Relaxed structures from a DFT study of NH2NH adsorbed on Ru(0001) precovered with 1.9 (Cp) per nm²

They can include metastable forms and reference structures, such as a clean host or a free molecule. Learned potentials proposed many of the starting structures, and made any amorphous part.

A slab (C15H18N2Ru100), relaxed in rev-vdW-DF2 with the first 50 atoms held:
135
Lattice="13.5531 0 0 -6.7765 11.7373 0 0 0 22.5" pbc="T T F"
Ru 0 1.565 6
Ru 2.711 1.565 6
Ru 5.421 1.565 6
Ru 8.132 1.565 6
Ru 10.842 1.565 6
Ru -1.355 3.912 6
Ru 1.355 3.912 6
Ru 4.066 3.912 6
Ru 6.777 3.912 6
Ru 9.487 3.912 6
Ru -2.711 6.26 6
Ru 0 6.26 6
Ru 2.711 6.26 6
Ru 5.421 6.26 6
Ru 8.132 6.26 6
Ru -4.066 8.607 6
Ru -1.355 8.607 6
Ru 1.355 8.607 6
Ru 4.066 8.607 6
Ru 6.776 8.607 6
Ru -5.421 10.955 6
Ru -2.711 10.955 6
Ru 0 10.955 6
Ru 2.711 10.955 6
Ru 5.421 10.955 6
Ru 1.355 0.782 8.138
Ru 4.066 0.782 8.138
Ru 6.777 0.782 8.138
Ru 9.487 0.782 8.138
Ru 12.198 0.782 8.138
Ru 0 3.13 8.138
Ru 2.711 3.13 8.138
Ru 5.421 3.13 8.138
Ru 8.132 3.13 8.138
Ru 10.843 3.13 8.138
Ru -1.355 5.477 8.138
Ru 1.355 5.477 8.138
Ru 4.066 5.477 8.138
Ru 6.777 5.477 8.138
Ru 9.487 5.477 8.138
Ru -2.711 7.825 8.138
Ru 0 7.825 8.138
Ru 2.711 7.825 8.138
Ru 5.421 7.825 8.138
Ru 8.132 7.825 8.138
Ru -4.066 10.172 8.138
Ru -1.355 10.172 8.138
Ru 1.355 10.172 8.138
Ru 4.066 10.172 8.138
Ru 6.777 10.172 8.138
Ru 0.005 10.95 10.241
Ru -0.014 1.561 10.274
Ru 2.714 1.567 10.285
Ru 5.42 1.564 10.281
Ru 8.132 1.569 10.283
Ru 10.851 1.57 10.26
Ru -1.363 3.908 10.273
Ru 1.355 3.915 10.254
Ru 4.067 3.914 10.276
Ru 6.775 3.919 10.286
Ru 9.482 3.918 10.261
Ru -2.716 6.256 10.276
Ru -0.009 6.268 10.277
Ru 2.71 6.269 10.27
Ru 5.428 6.262 10.262
Ru 8.137 6.263 10.268
Ru -4.059 8.611 10.282
Ru -1.357 8.609 10.272
Ru 1.353 8.608 10.278
Ru 4.066 8.605 10.283
Ru 6.776 8.601 10.272
Ru 5.422 10.95 10.253
Ru -5.425 10.953 10.271
Ru -2.709 10.954 10.262
Ru 2.717 10.96 10.278
Ru 1.342 0.729 12.307
Ru 9.486 0.78 12.334
Ru 0.057 3.145 12.34
Ru 5.419 3.122 12.313
Ru 8.139 3.17 12.318
Ru -1.392 5.514 12.318
Ru 9.514 5.494 12.334
Ru -2.709 7.794 12.336
Ru 0.003 7.817 12.332
Ru 8.184 7.834 12.327
Ru 2.662 7.862 12.33
Ru 1.377 10.14 12.325
Ru -4.098 10.166 12.326
Ru 4.077 10.159 12.325
Ru 6.809 10.176 12.323
Ru 4.043 0.792 12.432
Ru 6.771 0.789 12.369
Ru 12.215 0.771 12.416
Ru 2.66 3.146 12.355
Ru 10.856 3.139 12.427
Ru 1.337 5.521 12.351
Ru 4.09 5.482 12.389
Ru 6.797 5.473 12.427
Ru 5.436 7.844 12.352
Ru -1.358 10.166 12.358
N 1.347 3.375 14.027
N 1.302 4.779 14.398
C -0.319 11.238 14.434
C 11.092 0.328 14.481
C 6.263 0.939 14.482
C 9.753 0.92 14.459
C 4.8 1.164 14.52
C 12.075 1.374 14.54
C 9.944 2.373 14.492
C 11.351 2.666 14.546
C 6.131 5.194 14.546
C 4.652 5.271 14.516
C 6.641 6.536 14.516
C 4.299 6.67 14.472
C 5.517 7.478 14.478
C -1.608 10.564 14.477
C -2.632 11.622 14.522
H 0.604 10.737 14.743
H 9.174 3.066 14.84
H 3.332 7.076 14.782
H 4.499 11.04 14.813
H 4.356 2.066 14.946
H 1.321 2.768 14.858
H 0.421 5.015 14.875
H 7.634 6.818 14.871
H -3.632 11.45 14.92
H 8.925 0.444 14.986
H -0.5 1.24 15.005
H 6.961 1.605 14.993
H -1.803 3.566 15.014
H 6.662 4.358 15.003
H 4.043 4.498 14.99
H 2.102 5.046 14.988
H 5.565 8.441 14.992
H -1.741 9.607 14.985

A slab (C15H18N2Ru100), relaxed in rev-vdW-DF2 with the first 50 atoms held:
135
Lattice="13.5531 0 0 -6.7765 11.7373 0 0 0 22.5" pbc="T T F"
Ru 0 1.565 6
Ru 2.711 1.565 6
Ru 5.421 1.565 6
Ru 8.132 1.565 6
Ru 10.842 1.565 6
Ru -1.355 3.912 6
Ru 1.355 3.912 6
Ru 4.066 3.912 6
Ru 6.777 3.912 6
Ru 9.487 3.912 6
Ru -2.711 6.26 6
Ru 0 6.26 6
Ru 2.711 6.26 6
Ru 5.421 6.26 6
Ru 8.132 6.26 6
Ru -4.066 8.607 6
Ru -1.355 8.607 6
Ru 1.355 8.607 6
Ru 4.066 8.607 6
Ru 6.776 8.607 6
Ru -5.421 10.955 6
Ru -2.711 10.955 6
Ru 0 10.955 6
Ru 2.711 10.955 6
Ru 5.421 10.955 6
Ru 1.355 0.782 8.138
Ru 4.066 0.782 8.138
Ru 6.777 0.782 8.138
Ru 9.487 0.782 8.138
Ru 12.198 0.782 8.138
Ru 0 3.13 8.138
Ru 2.711 3.13 8.138
Ru 5.421 3.13 8.138
Ru 8.132 3.13 8.138
Ru 10.843 3.13 8.138
Ru -1.355 5.477 8.138
Ru 1.355 5.477 8.138
Ru 4.066 5.477 8.138
Ru 6.777 5.477 8.138
Ru 9.487 5.477 8.138
Ru -2.711 7.825 8.138
Ru 0 7.825 8.138
Ru 2.711 7.825 8.138
Ru 5.421 7.825 8.138
Ru 8.132 7.825 8.138
Ru -4.066 10.172 8.138
Ru -1.355 10.172 8.138
Ru 1.355 10.172 8.138
Ru 4.066 10.172 8.138
Ru 6.777 10.172 8.138
Ru 0.005 10.954 10.244
Ru -0.011 1.562 10.278
Ru 2.709 1.567 10.286
Ru 5.417 1.562 10.286
Ru 8.136 1.562 10.289
Ru 10.85 1.561 10.258
Ru -1.352 3.918 10.265
Ru 1.358 3.917 10.282
Ru 4.061 3.913 10.269
Ru 6.773 3.92 10.288
Ru 9.483 3.919 10.27
Ru -2.712 6.252 10.254
Ru 0.002 6.253 10.278
Ru 2.706 6.257 10.27
Ru 5.42 6.261 10.264
Ru 8.138 6.263 10.271
Ru -4.068 8.618 10.281
Ru -1.353 8.607 10.267
Ru 1.356 8.608 10.282
Ru 4.071 8.6 10.283
Ru 6.779 8.604 10.27
Ru 5.423 10.945 10.252
Ru -5.424 10.959 10.269
Ru -2.709 10.96 10.253
Ru 2.715 10.951 10.272
Ru 1.344 0.782 12.322
Ru 9.488 0.784 12.349
Ru 2.671 3.142 12.327
Ru 5.415 3.124 12.312
Ru 0.041 3.151 12.324
Ru 8.128 3.161 12.312
Ru 1.325 5.472 12.345
Ru -2.711 7.848 12.339
Ru 0.038 7.824 12.321
Ru 2.664 7.835 12.326
Ru 8.145 7.862 12.325
Ru 1.371 10.136 12.325
Ru 4.065 10.148 12.327
Ru -4.104 10.179 12.324
Ru -1.347 10.173 12.344
Ru 6.818 10.175 12.323
Ru 4.037 0.806 12.433
Ru 6.779 0.798 12.39
Ru 12.221 0.757 12.377
Ru 10.849 3.091 12.408
Ru -1.377 5.481 12.375
Ru 4.055 5.47 12.427
Ru 6.784 5.474 12.388
Ru 9.541 5.48 12.38
Ru 5.413 7.842 12.356
N -2.694 5.731 14.03
N -2.66 7.133 14.396
C -0.25 11.413 14.438
C 10.998 0.309 14.452
C 6.207 1.084 14.496
C 9.769 1.094 14.469
C 4.729 1.192 14.525
C 12.139 1.19 14.508
C 10.183 2.511 14.51
C 11.619 2.568 14.518
C 4.795 5.154 14.547
C 6.264 5.326 14.518
C 4.192 6.456 14.522
C 6.518 6.747 14.461
C 5.254 7.473 14.477
C -1.487 10.626 14.452
C -2.592 11.599 14.502
H 7.461 7.207 14.769
H 0.699 10.985 14.77
H 4.256 10.996 14.757
H 9.535 3.292 14.914
H -1.34 3.401 14.902
H -2.677 5.133 14.867
H 3.189 6.667 14.897
H -1.787 7.36 14.894
H -3.58 11.346 14.891
H 8.895 0.748 15.024
H -0.463 0.916 14.967
H 6.851 1.822 14.98
H 4.207 2.037 14.976
H 4.311 4.282 14.985
H 6.946 4.625 15.005
H -3.481 7.4 14.957
H 5.156 8.431 14.994
H -1.535 9.694 15.022

A slab (C15H18N2Ru100), relaxed in rev-vdW-DF2 with the first 50 atoms held:
135
Lattice="13.5531 0 0 -6.7765 11.7373 0 0 0 22.5" pbc="T T F"
Ru 0 1.565 6
Ru 2.711 1.565 6
Ru 5.421 1.565 6
Ru 8.132 1.565 6
Ru 10.842 1.565 6
Ru -1.355 3.912 6
Ru 1.355 3.912 6
Ru 4.066 3.912 6
Ru 6.777 3.912 6
Ru 9.487 3.912 6
Ru -2.711 6.26 6
Ru 0 6.26 6
Ru 2.711 6.26 6
Ru 5.421 6.26 6
Ru 8.132 6.26 6
Ru -4.066 8.607 6
Ru -1.355 8.607 6
Ru 1.355 8.607 6
Ru 4.066 8.607 6
Ru 6.776 8.607 6
Ru -5.421 10.955 6
Ru -2.711 10.955 6
Ru 0 10.955 6
Ru 2.711 10.955 6
Ru 5.421 10.955 6
Ru 1.355 0.782 8.138
Ru 4.066 0.782 8.138
Ru 6.777 0.782 8.138
Ru 9.487 0.782 8.138
Ru 12.198 0.782 8.138
Ru 0 3.13 8.138
Ru 2.711 3.13 8.138
Ru 5.421 3.13 8.138
Ru 8.132 3.13 8.138
Ru 10.843 3.13 8.138
Ru -1.355 5.477 8.138
Ru 1.355 5.477 8.138
Ru 4.066 5.477 8.138
Ru 6.777 5.477 8.138
Ru 9.487 5.477 8.138
Ru -2.711 7.825 8.138
Ru 0 7.825 8.138
Ru 2.711 7.825 8.138
Ru 5.421 7.825 8.138
Ru 8.132 7.825 8.138
Ru -4.066 10.172 8.138
Ru -1.355 10.172 8.138
Ru 1.355 10.172 8.138
Ru 4.066 10.172 8.138
Ru 6.777 10.172 8.138
Ru 0.006 10.952 10.244
Ru -0.01 1.562 10.278
Ru 2.708 1.565 10.286
Ru 5.418 1.563 10.284
Ru 8.136 1.563 10.287
Ru 10.851 1.561 10.258
Ru -1.351 3.918 10.267
Ru 1.354 3.917 10.28
Ru 4.065 3.917 10.274
Ru 6.778 3.916 10.28
Ru 9.48 3.919 10.27
Ru -2.714 6.253 10.255
Ru 0 6.253 10.278
Ru 2.704 6.261 10.27
Ru 5.423 6.261 10.264
Ru 8.134 6.257 10.274
Ru -4.069 8.616 10.281
Ru -1.354 8.608 10.268
Ru 1.354 8.609 10.283
Ru 4.064 8.604 10.276
Ru 6.771 8.6 10.276
Ru 5.422 10.945 10.252
Ru -5.423 10.959 10.269
Ru -2.708 10.96 10.255
Ru 2.716 10.952 10.272
Ru 1.345 0.782 12.324
Ru 9.49 0.783 12.343
Ru 2.672 3.139 12.323
Ru 5.428 3.124 12.312
Ru 0.043 3.15 12.324
Ru 8.13 3.164 12.313
Ru 1.318 5.47 12.343
Ru -2.71 7.849 12.341
Ru 0.039 7.823 12.321
Ru 2.661 7.842 12.335
Ru 8.143 7.854 12.315
Ru 1.374 10.136 12.326
Ru -4.101 10.178 12.323
Ru 4.069 10.152 12.329
Ru 6.821 10.168 12.321
Ru 4.04 0.81 12.435
Ru 6.781 0.798 12.383
Ru 12.223 0.755 12.382
Ru 10.85 3.089 12.408
Ru -1.379 5.479 12.377
Ru 4.052 5.465 12.376
Ru 6.783 5.477 12.44
Ru 9.537 5.479 12.38
Ru 5.433 7.84 12.356
Ru -1.348 10.175 12.351
N -2.699 5.732 14.031
N -2.665 7.134 14.397
C -0.261 11.383 14.434
C 11.038 0.302 14.455
C 6.244 1.065 14.49
C 9.788 1.056 14.464
C 4.771 1.222 14.521
C 12.155 1.211 14.514
C 10.167 2.482 14.507
C 11.601 2.576 14.522
C 4.509 5.315 14.513
C 6.6 6.407 14.536
C 4.279 6.739 14.456
C 5.555 7.444 14.48
C -1.521 10.639 14.457
C -2.595 11.648 14.51
C 5.973 5.116 14.551
H 3.335 7.206 14.753
H 0.678 10.927 14.759
H 4.32 10.99 14.762
H 9.497 3.25 14.903
H -1.382 3.421 14.912
H -2.686 5.134 14.868
H 7.595 6.598 14.939
H -1.796 7.361 14.9
H -3.586 11.429 14.91
H 8.924 0.688 15.021
H -0.439 0.962 14.968
H 6.913 1.776 14.979
H 4.28 2.092 14.961
H 6.434 4.227 14.983
H 3.805 4.624 14.979
H -3.49 7.405 14.951
H 5.672 8.4 14.998
H -1.598 9.708 15.026

A slab (C15H18N2Ru100), relaxed in rev-vdW-DF2 with the first 50 atoms held:
135
Lattice="13.5531 0 0 -6.7765 11.7373 0 0 0 22.5" pbc="T T F"
Ru 0 1.565 6
Ru 2.711 1.565 6
Ru 5.421 1.565 6
Ru 8.132 1.565 6
Ru 10.842 1.565 6
Ru -1.355 3.912 6
Ru 1.355 3.912 6
Ru 4.066 3.912 6
Ru 6.777 3.912 6
Ru 9.487 3.912 6
Ru -2.711 6.26 6
Ru 0 6.26 6
Ru 2.711 6.26 6
Ru 5.421 6.26 6
Ru 8.132 6.26 6
Ru -4.066 8.607 6
Ru -1.355 8.607 6
Ru 1.355 8.607 6
Ru 4.066 8.607 6
Ru 6.776 8.607 6
Ru -5.421 10.955 6
Ru -2.711 10.955 6
Ru 0 10.955 6
Ru 2.711 10.955 6
Ru 5.421 10.955 6
Ru 1.355 0.782 8.138
Ru 4.066 0.782 8.138
Ru 6.777 0.782 8.138
Ru 9.487 0.782 8.138
Ru 12.198 0.782 8.138
Ru 0 3.13 8.138
Ru 2.711 3.13 8.138
Ru 5.421 3.13 8.138
Ru 8.132 3.13 8.138
Ru 10.843 3.13 8.138
Ru -1.355 5.477 8.138
Ru 1.355 5.477 8.138
Ru 4.066 5.477 8.138
Ru 6.777 5.477 8.138
Ru 9.487 5.477 8.138
Ru -2.711 7.825 8.138
Ru 0 7.825 8.138
Ru 2.711 7.825 8.138
Ru 5.421 7.825 8.138
Ru 8.132 7.825 8.138
Ru -4.066 10.172 8.138
Ru -1.355 10.172 8.138
Ru 1.355 10.172 8.138
Ru 4.066 10.172 8.138
Ru 6.777 10.172 8.138
Ru -0.001 10.946 10.249
Ru -0.002 1.553 10.276
Ru 2.709 1.563 10.283
Ru 5.418 1.569 10.259
Ru 8.131 1.57 10.268
Ru 10.848 1.559 10.261
Ru -1.363 3.884 10.274
Ru 1.349 3.915 10.276
Ru 4.065 3.92 10.272
Ru 6.773 3.921 10.287
Ru 9.484 3.918 10.259
Ru -2.723 6.261 10.267
Ru 0.009 6.26 10.275
Ru 2.702 6.261 10.261
Ru 5.421 6.258 10.262
Ru 8.139 6.261 10.267
Ru -4.065 8.608 10.286
Ru -1.356 8.61 10.273
Ru 1.356 8.605 10.279
Ru 4.065 8.6 10.286
Ru 6.776 8.6 10.278
Ru 5.425 10.949 10.253
Ru -5.426 10.956 10.271
Ru -2.712 10.952 10.269
Ru 2.714 10.96 10.28
Ru 1.349 0.77 12.329
Ru 6.766 0.786 12.336
Ru 0.049 3.123 12.318
Ru 2.667 3.146 12.322
Ru 5.427 3.12 12.312
Ru 8.127 3.16 12.318
Ru -1.351 5.445 12.324
Ru 1.371 5.446 12.329
Ru 9.469 5.472 12.327
Ru 2.65 7.832 12.334
Ru 5.427 7.838 12.345
Ru 8.186 7.821 12.332
Ru 1.381 10.142 12.32
Ru -4.103 10.167 12.324
Ru 4.062 10.155 12.318
Ru 6.811 10.178 12.325
Ru 4.035 0.805 12.409
Ru 9.483 0.768 12.355
Ru 12.214 0.752 12.44
Ru 10.853 3.123 12.372
Ru 4.053 5.466 12.409
Ru 6.788 5.471 12.425
Ru -2.674 7.796 12.39
Ru -0.026 7.8 12.387
Ru -1.371 10.19 12.415
N -1.339 7.506 14.031
C 9.761 2.062 14.436
N -1.339 6.106 14.404
C 4.028 0.161 14.524
C 11.335 0.325 14.532
C 6.356 0.631 14.45
C 9.89 0.62 14.485
C 5.004 1.215 14.47
C 12.056 1.565 14.541
C 11.081 2.675 14.481
C 4.641 5.289 14.541
C 6.59 6.609 14.51
C 4.248 6.672 14.487
C 5.441 7.517 14.476
C -2.019 10.616 14.519
C -0.611 10.909 14.486
C 6.12 5.251 14.552
H 8.853 2.597 14.736
H 4.808 2.23 14.828
H 7.58 6.923 14.847
H 3.267 7.037 14.8
H 0.164 10.228 14.847
H -2.184 5.868 14.941
H -0.483 5.851 14.918
H -1.316 8.11 14.863
H 4.954 11.13 14.936
H 3.035 0.27 14.96
H 7.163 1.1 15.02
H -0.499 1.683 14.964
H 11.25 3.603 15.032
H 6.684 4.437 15.009
H 4.023 4.518 15.002
H 5.465 8.486 14.98
H -2.462 9.72 14.958
H 2.378 11.707 14.961
